Relaxed structures from a DFT study of propane adsorbed on bare Cu(111)

They can include metastable forms and reference structures, such as a clean host or a free molecule. Learned potentials proposed many of the starting structures, and made any amorphous part.

A slab (C3Cu64H8), relaxed in r2SCAN+rVV10 with the first 32 atoms held:
75
Lattice="10.07 0 0 -5.035 8.7209 0 0 0 27" pbc="T T F"
Cu 0 1.454 5
Cu 2.518 1.454 5
Cu 5.035 1.454 5
Cu 7.553 1.454 5
Cu -1.259 3.634 5
Cu 1.259 3.634 5
Cu 3.776 3.634 5
Cu 6.294 3.634 5
Cu -2.518 5.814 5
Cu 0 5.814 5
Cu 2.518 5.814 5
Cu 5.035 5.814 5
Cu -3.776 7.994 5
Cu -1.259 7.994 5
Cu 1.259 7.994 5
Cu 3.776 7.994 5
Cu 1.259 0.727 7.056
Cu 3.776 0.727 7.056
Cu 6.294 0.727 7.056
Cu 8.811 0.727 7.056
Cu 0 2.907 7.056
Cu 2.518 2.907 7.056
Cu 5.035 2.907 7.056
Cu 7.553 2.907 7.056
Cu -1.259 5.087 7.056
Cu 1.259 5.087 7.056
Cu 3.776 5.087 7.056
Cu 6.294 5.087 7.056
Cu -2.518 7.267 7.056
Cu 0 7.267 7.056
Cu 2.518 7.267 7.056
Cu 5.035 7.267 7.056
Cu 2.48 0.021 9.098
Cu 4.998 0.02 9.097
Cu 7.516 0.02 9.095
Cu 10.033 0.022 9.098
Cu 1.222 2.202 9.097
Cu 3.739 2.202 9.099
Cu 6.257 2.203 9.102
Cu 8.776 2.202 9.096
Cu -0.036 4.383 9.095
Cu 2.48 4.383 9.097
Cu 4.999 4.381 9.102
Cu 7.516 4.382 9.099
Cu -1.295 6.562 9.096
Cu 1.221 6.562 9.095
Cu 3.739 6.562 9.096
Cu 6.258 6.563 9.097
Cu -0.046 1.48 11.13
Cu 2.468 1.48 11.128
Cu 4.986 1.475 11.125
Cu 7.512 1.476 11.122
Cu -1.301 3.66 11.126
Cu 1.21 3.661 11.128
Cu 3.723 3.662 11.126
Cu 6.252 3.663 11.133
Cu -2.563 5.845 11.126
Cu -0.046 5.841 11.128
Cu 2.469 5.843 11.125
Cu 4.987 5.848 11.122
Cu -3.823 8.022 11.131
Cu -1.306 8.02 11.128
Cu 1.213 8.019 11.126
Cu 3.73 8.021 11.13
H 6.266 3.657 13.36
H 5.012 1.489 13.683
H 3.761 3.72 13.679
H 6.66 1.397 14.313
C 5.801 3.399 14.332
H 4.542 5.177 14.302
C 5.694 1.888 14.447
C 4.456 4.097 14.442
H 6.493 3.788 15.086
H 5.292 1.594 15.42
H 3.995 3.914 15.416

A slab (C3Cu64H8), relaxed in r2SCAN+rVV10 with the first 32 atoms held:
75
Lattice="10.07 0 0 -5.035 8.7209 0 0 0 27" pbc="T T F"
Cu 0 1.454 5
Cu 2.518 1.454 5
Cu 5.035 1.454 5
Cu 7.553 1.454 5
Cu -1.259 3.634 5
Cu 1.259 3.634 5
Cu 3.776 3.634 5
Cu 6.294 3.634 5
Cu -2.518 5.814 5
Cu 0 5.814 5
Cu 2.518 5.814 5
Cu 5.035 5.814 5
Cu -3.776 7.994 5
Cu -1.259 7.994 5
Cu 1.259 7.994 5
Cu 3.776 7.994 5
Cu 1.259 0.727 7.056
Cu 3.776 0.727 7.056
Cu 6.294 0.727 7.056
Cu 8.811 0.727 7.056
Cu 0 2.907 7.056
Cu 2.518 2.907 7.056
Cu 5.035 2.907 7.056
Cu 7.553 2.907 7.056
Cu -1.259 5.087 7.056
Cu 1.259 5.087 7.056
Cu 3.776 5.087 7.056
Cu 6.294 5.087 7.056
Cu -2.518 7.267 7.056
Cu 0 7.267 7.056
Cu 2.518 7.267 7.056
Cu 5.035 7.267 7.056
Cu 2.481 0.021 9.097
Cu 4.998 0.02 9.095
Cu 7.515 0.021 9.095
Cu 10.032 0.022 9.098
Cu 1.221 2.202 9.098
Cu 3.739 2.202 9.098
Cu 6.257 2.202 9.098
Cu 8.774 2.202 9.097
Cu -0.037 4.383 9.095
Cu 2.479 4.382 9.097
Cu 4.998 4.382 9.104
Cu 7.515 4.381 9.099
Cu -1.294 6.563 9.095
Cu 1.221 6.563 9.096
Cu 3.738 6.563 9.097
Cu 6.256 6.563 9.098
Cu -0.047 1.481 11.13
Cu 2.468 1.478 11.127
Cu 4.988 1.475 11.121
Cu 7.508 1.477 11.126
Cu -1.302 3.661 11.126
Cu 1.208 3.661 11.127
Cu 3.722 3.66 11.126
Cu 6.252 3.658 11.132
Cu -2.559 5.845 11.121
Cu -0.047 5.841 11.129
Cu 2.467 5.843 11.126
Cu 4.985 5.848 11.126
Cu -3.823 8.025 11.126
Cu -1.305 8.021 11.129
Cu 1.212 8.021 11.129
Cu 3.727 8.024 11.127
H 6.218 3.688 13.378
H 3.707 3.658 13.644
H 4.983 5.876 13.64
H 4.456 2.204 14.313
C 5.737 3.967 14.336
H 6.618 5.96 14.304
C 4.381 3.288 14.43
C 5.644 5.481 14.425
H 6.407 3.583 15.111
H 3.899 3.496 15.389
H 5.224 5.796 15.384

A slab (C3Cu64H8), relaxed in r2SCAN+rVV10 with the first 32 atoms held:
75
Lattice="10.07 0 0 -5.035 8.7209 0 0 0 27" pbc="T T F"
Cu 0 1.454 5
Cu 2.518 1.454 5
Cu 5.035 1.454 5
Cu 7.553 1.454 5
Cu -1.259 3.634 5
Cu 1.259 3.634 5
Cu 3.776 3.634 5
Cu 6.294 3.634 5
Cu -2.518 5.814 5
Cu 0 5.814 5
Cu 2.518 5.814 5
Cu 5.035 5.814 5
Cu -3.776 7.994 5
Cu -1.259 7.994 5
Cu 1.259 7.994 5
Cu 3.776 7.994 5
Cu 1.259 0.727 7.056
Cu 3.776 0.727 7.056
Cu 6.294 0.727 7.056
Cu 8.811 0.727 7.056
Cu 0 2.907 7.056
Cu 2.518 2.907 7.056
Cu 5.035 2.907 7.056
Cu 7.553 2.907 7.056
Cu -1.259 5.087 7.056
Cu 1.259 5.087 7.056
Cu 3.776 5.087 7.056
Cu 6.294 5.087 7.056
Cu -2.518 7.267 7.056
Cu 0 7.267 7.056
Cu 2.518 7.267 7.056
Cu 5.035 7.267 7.056
Cu 2.481 0.021 9.104
Cu 4.998 0.021 9.098
Cu 7.516 0.022 9.095
Cu 10.032 0.022 9.097
Cu 1.221 2.202 9.097
Cu 3.739 2.202 9.098
Cu 6.259 2.202 9.095
Cu 8.774 2.202 9.096
Cu -0.038 4.381 9.095
Cu 2.48 4.382 9.098
Cu 4.999 4.381 9.097
Cu 7.516 4.38 9.095
Cu -1.296 6.562 9.099
Cu 1.222 6.562 9.097
Cu 3.739 6.562 9.098
Cu 6.256 6.562 9.098
Cu -0.049 1.482 11.126
Cu 2.468 1.487 11.126
Cu 4.993 1.484 11.121
Cu 7.506 1.481 11.129
Cu -1.305 3.66 11.129
Cu 1.21 3.663 11.128
Cu 3.73 3.664 11.127
Cu 6.248 3.66 11.129
Cu -2.565 5.835 11.121
Cu -0.044 5.837 11.126
Cu 2.47 5.841 11.13
Cu 4.986 5.839 11.127
Cu -3.83 8.02 11.126
Cu -1.3 8.018 11.132
Cu 1.216 8.021 11.126
Cu 3.727 8.021 11.127
H -1.319 8.028 13.369
H 2.499 1.5 13.664
H -3.827 8.011 13.664
H 4.142 1.567 14.31
H -3.079 6.547 14.31
C -1.788 8.302 14.335
C 3.166 1.094 14.438
C -3.146 7.63 14.438
H -1.111 7.906 15.098
H 2.759 1.403 15.404
H -3.615 7.832 15.404

A slab (C3Cu64H8), relaxed in r2SCAN+rVV10 with the first 32 atoms held:
75
Lattice="10.07 0 0 -5.035 8.7209 0 0 0 27" pbc="T T F"
Cu 0 1.454 5
Cu 2.518 1.454 5
Cu 5.035 1.454 5
Cu 7.553 1.454 5
Cu -1.259 3.634 5
Cu 1.259 3.634 5
Cu 3.776 3.634 5
Cu 6.294 3.634 5
Cu -2.518 5.814 5
Cu 0 5.814 5
Cu 2.518 5.814 5
Cu 5.035 5.814 5
Cu -3.776 7.994 5
Cu -1.259 7.994 5
Cu 1.259 7.994 5
Cu 3.776 7.994 5
Cu 1.259 0.727 7.056
Cu 3.776 0.727 7.056
Cu 6.294 0.727 7.056
Cu 8.811 0.727 7.056
Cu 0 2.907 7.056
Cu 2.518 2.907 7.056
Cu 5.035 2.907 7.056
Cu 7.553 2.907 7.056
Cu -1.259 5.087 7.056
Cu 1.259 5.087 7.056
Cu 3.776 5.087 7.056
Cu 6.294 5.087 7.056
Cu -2.518 7.267 7.056
Cu 0 7.267 7.056
Cu 2.518 7.267 7.056
Cu 5.035 7.267 7.056
Cu 2.481 0.022 9.099
Cu 4.997 0.022 9.099
Cu 7.517 0.023 9.095
Cu 10.031 0.023 9.094
Cu 1.221 2.202 9.095
Cu 3.739 2.202 9.098
Cu 6.258 2.202 9.096
Cu 8.774 2.201 9.097
Cu -0.037 4.381 9.096
Cu 2.481 4.382 9.097
Cu 4.998 4.382 9.098
Cu 7.515 4.381 9.098
Cu -1.296 6.564 9.104
Cu 1.222 6.562 9.097
Cu 3.739 6.563 9.096
Cu 6.257 6.562 9.098
Cu -0.047 1.481 11.129
Cu 2.468 1.486 11.126
Cu 4.99 1.485 11.126
Cu 7.507 1.481 11.129
Cu -1.305 3.659 11.127
Cu 1.213 3.659 11.128
Cu 3.729 3.661 11.13
Cu 6.246 3.659 11.128
Cu -2.568 5.836 11.126
Cu -0.041 5.836 11.124
Cu 2.474 5.84 11.126
Cu 4.985 5.841 11.127
Cu -3.83 8.024 11.12
Cu -1.306 8.028 11.131
Cu 1.218 8.024 11.121
Cu 3.73 8.022 11.128
H -1.34 8.05 13.344
H -2.48 5.823 13.673
H 0.074 5.984 13.689
H -3.457 7.159 14.293
H 0.867 7.439 14.303
C -1.31 7.527 14.32
C -2.52 6.615 14.433
C 0.007 6.779 14.444
H -1.365 8.325 15.067
H -2.554 6.123 15.409
H 0.099 6.302 15.423

A slab (C3Cu64H8), relaxed in rev-vdW-DF2 with the first 32 atoms held:
75
Lattice="10.204 0 0 -5.102 8.8369 0 0 0 27.3591" pbc="T T F"
Cu 0 1.473 5.066
Cu 2.551 1.473 5.066
Cu 5.102 1.473 5.066
Cu 7.653 1.473 5.066
Cu -1.276 3.682 5.066
Cu 1.276 3.682 5.066
Cu 3.826 3.682 5.066
Cu 6.378 3.682 5.066
Cu -2.551 5.891 5.066
Cu 0 5.891 5.066
Cu 2.551 5.891 5.066
Cu 5.102 5.891 5.066
Cu -3.826 8.1 5.066
Cu -1.276 8.1 5.066
Cu 1.276 8.1 5.066
Cu 3.826 8.1 5.066
Cu 1.276 0.737 7.15
Cu 3.826 0.737 7.15
Cu 6.378 0.737 7.15
Cu 8.928 0.737 7.15
Cu 0 2.946 7.15
Cu 2.551 2.946 7.15
Cu 5.102 2.946 7.15
Cu 7.653 2.946 7.15
Cu -1.276 5.155 7.15
Cu 1.276 5.155 7.15
Cu 3.826 5.155 7.15
Cu 6.378 5.155 7.15
Cu -2.551 7.364 7.15
Cu 0 7.364 7.15
Cu 2.552 7.364 7.15
Cu 5.102 7.364 7.15
Cu 2.517 0.019 9.217
Cu 5.068 0.018 9.214
Cu 7.62 0.018 9.214
Cu 10.17 0.02 9.217
Cu 1.242 2.229 9.216
Cu 3.792 2.228 9.216
Cu 6.344 2.23 9.218
Cu 8.896 2.229 9.215
Cu -0.033 4.439 9.215
Cu 2.516 4.439 9.215
Cu 5.069 4.438 9.218
Cu 7.62 4.438 9.217
Cu -1.308 6.647 9.215
Cu 1.241 6.647 9.215
Cu 3.792 6.648 9.214
Cu 6.345 6.648 9.216
Cu -0.04 1.496 11.279
Cu 2.509 1.496 11.277
Cu 5.059 1.492 11.27
Cu 7.616 1.494 11.27
Cu -1.313 3.705 11.275
Cu 1.233 3.706 11.277
Cu 3.78 3.705 11.271
Cu 6.34 3.709 11.278
Cu -2.591 5.918 11.274
Cu -0.04 5.915 11.277
Cu 2.509 5.916 11.275
Cu 5.06 5.92 11.27
Cu -3.868 8.125 11.279
Cu -1.316 8.123 11.277
Cu 1.236 8.123 11.275
Cu 3.786 8.124 11.278
H 6.288 3.766 13.607
H 5.278 1.48 14.001
H 3.794 3.612 13.986
H 6.945 1.574 14.615
C 5.878 3.485 14.604
H 4.452 5.145 14.606
C 4.47 4.052 14.742
C 5.926 1.968 14.751
H 6.552 3.959 15.337
H 5.569 1.654 15.745
H 4.044 3.824 15.732

A slab (C3Cu64H8), relaxed in vdW-DF2 with the first 32 atoms held:
75
Lattice="10.6168 0 0 -5.3084 9.1944 0 0 0 28.4661" pbc="T T F"
Cu 0 1.533 5.271
Cu 2.655 1.533 5.271
Cu 5.308 1.533 5.271
Cu 7.963 1.533 5.271
Cu -1.327 3.831 5.271
Cu 1.327 3.831 5.271
Cu 3.981 3.831 5.271
Cu 6.636 3.831 5.271
Cu -2.655 6.13 5.271
Cu 0 6.13 5.271
Cu 2.655 6.13 5.271
Cu 5.308 6.13 5.271
Cu -3.981 8.428 5.271
Cu -1.327 8.428 5.271
Cu 1.327 8.428 5.271
Cu 3.981 8.428 5.271
Cu 1.327 0.766 7.439
Cu 3.981 0.766 7.439
Cu 6.636 0.766 7.439
Cu 9.289 0.766 7.439
Cu 0 3.065 7.439
Cu 2.655 3.065 7.439
Cu 5.308 3.065 7.439
Cu 7.963 3.065 7.439
Cu -1.327 5.363 7.439
Cu 1.327 5.363 7.439
Cu 3.981 5.363 7.439
Cu 6.636 5.363 7.439
Cu -2.655 7.662 7.439
Cu 0 7.662 7.439
Cu 2.655 7.662 7.439
Cu 5.308 7.662 7.439
Cu 2.631 0.013 9.589
Cu 5.286 0.011 9.586
Cu 7.941 0.011 9.587
Cu 10.594 0.013 9.589
Cu 1.304 2.312 9.588
Cu 3.958 2.311 9.587
Cu 6.614 2.311 9.588
Cu 9.269 2.312 9.587
Cu -0.022 4.611 9.588
Cu 2.63 4.611 9.587
Cu 5.286 4.611 9.588
Cu 7.942 4.611 9.587
Cu -1.349 6.909 9.588
Cu 1.304 6.908 9.588
Cu 3.958 6.909 9.588
Cu 6.614 6.91 9.588
Cu -0.022 1.545 11.745
Cu 2.631 1.545 11.742
Cu 5.284 1.542 11.733
Cu 7.944 1.542 11.736
Cu -1.347 3.843 11.741
Cu 1.305 3.844 11.744
Cu 3.956 3.844 11.736
Cu 6.618 3.845 11.735
Cu -2.676 6.144 11.741
Cu -0.022 6.142 11.743
Cu 2.632 6.143 11.742
Cu 5.286 6.145 11.739
Cu -4.004 8.441 11.745
Cu -1.35 8.44 11.742
Cu 1.306 8.44 11.741
Cu 3.959 8.44 11.745
H 6.648 3.758 14.4
H 5.376 1.588 14.696
H 4.145 3.912 14.735
H 7.016 1.468 15.342
C 6.194 3.5 15.368
H 4.974 5.319 15.411
C 6.053 1.97 15.469
C 4.85 4.237 15.508
H 6.892 3.857 16.133
H 5.644 1.677 16.44
H 4.391 4.034 16.48

The free adsorbate (C3H8), relaxed in rev-vdW-DF2:
11
C3H8
C 1.27 0.006 -0.218
C -0.033 -0.433 0.444
C -1.246 0.313 -0.108
H 1.24 -0.173 -1.304
H 2.136 -0.537 0.187
H 1.447 1.082 -0.066
H -0.171 -1.517 0.302
H 0.034 -0.271 1.532
H -1.145 1.398 0.047
H -2.178 -0.011 0.376
H -1.353 0.143 -1.191

The free adsorbate (C3H8), relaxed in vdW-DF2:
11
C3H8
C 1.283 0.006 -0.221
C -0.034 -0.435 0.446
C -1.258 0.316 -0.11
H 1.253 -0.173 -1.299
H 2.139 -0.536 0.185
H 1.459 1.075 -0.067
H -0.171 -1.511 0.303
H 0.033 -0.272 1.526
H -1.159 1.394 0.047
H -2.182 -0.01 0.374
H -1.365 0.146 -1.185
